Relaxed structures: Mo0.25W0.75Te2 on PtTe2

In the stack, the two sheets are strained by up to about 3% to share a cell.

The stack (Mo4Pt13Te58W12), relaxed in r2SCAN+rVV10:
87
Lattice="14.226 0 0 -7.113 12.3201 0 0 0 24.2356" pbc="T T F"
Te 8.208 0.317 6.992
Te 4.378 1.265 6.992
Te 0.547 2.212 6.994
Te 10.942 3.16 6.992
Te 7.113 4.108 6.99
Te 3.284 5.054 6.991
Te -0.548 6.002 6.992
Te 9.847 6.95 6.99
Te 6.019 7.896 6.99
Te 2.189 8.844 6.992
Te -1.642 9.793 6.992
Te -5.472 10.74 6.993
Te 4.925 11.688 6.993
Pt 0 0 8.41
Pt 10.397 0.95 8.405
Pt 6.567 1.896 8.404
Pt 2.737 2.842 8.406
Pt -1.094 3.791 8.406
Pt 9.302 4.74 8.405
Pt 5.471 5.685 8.405
Pt 1.643 6.632 8.405
Pt -2.191 7.581 8.404
Pt 8.205 8.529 8.404
Pt 4.377 9.476 8.404
Pt 0.547 10.426 8.403
Pt -3.284 11.372 8.404
Te 2.19 0.635 9.819
Te 12.585 1.579 9.82
Te 8.757 2.53 9.819
Te 4.928 3.477 9.82
Te 1.091 4.421 9.818
Te -2.743 5.371 9.818
Te 7.659 6.317 9.822
Te 3.832 7.259 9.817
Te -0.004 8.211 9.808
Te -3.835 9.165 9.815
Te 6.567 10.105 9.82
Te 2.741 11.053 9.812
Te -1.091 12.01 9.811
Te 0.311 2.222 13.638
Te 3.865 2.222 13.644
Te 7.417 2.221 13.641
Te 10.976 2.224 13.643
Te -1.465 5.304 13.644
Te 2.094 5.309 13.643
Te 5.644 5.306 13.635
Te 9.203 5.302 13.636
Te -3.242 8.376 13.647
Te 3.867 8.388 13.645
Te 7.425 8.382 13.641
Te -5.025 11.459 13.641
Te 5.644 11.466 13.64
Te 0.313 8.385 13.66
Te -1.47 11.459 13.652
Te 2.081 11.467 13.651
Mo 0.31 0.17 15.436
W 3.864 0.164 15.439
Mo 7.42 0.171 15.442
W 10.979 0.166 15.437
W -1.463 3.252 15.436
W 2.083 3.253 15.436
W 5.647 3.254 15.436
W 9.195 3.252 15.436
Mo -3.245 6.327 15.439
W 0.312 6.324 15.44
Mo 3.868 6.332 15.438
W 7.424 6.324 15.434
W -5.019 9.411 15.437
W -1.473 9.411 15.443
W 2.094 9.415 15.443
W 5.642 9.414 15.437
Te 0.31 2.222 17.23
Te 3.866 2.224 17.227
Te 7.422 2.223 17.231
Te 10.979 2.224 17.227
Te -1.469 5.303 17.231
Te 2.09 5.304 17.231
Te 5.644 5.304 17.23
Te 9.202 5.304 17.23
Te -3.247 8.381 17.232
Te 0.31 8.383 17.23
Te 3.868 8.382 17.232
Te 7.423 8.383 17.226
Te -5.027 11.464 17.231
Te -1.468 11.465 17.233
Te 2.087 11.465 17.233
Te 5.646 11.465 17.231
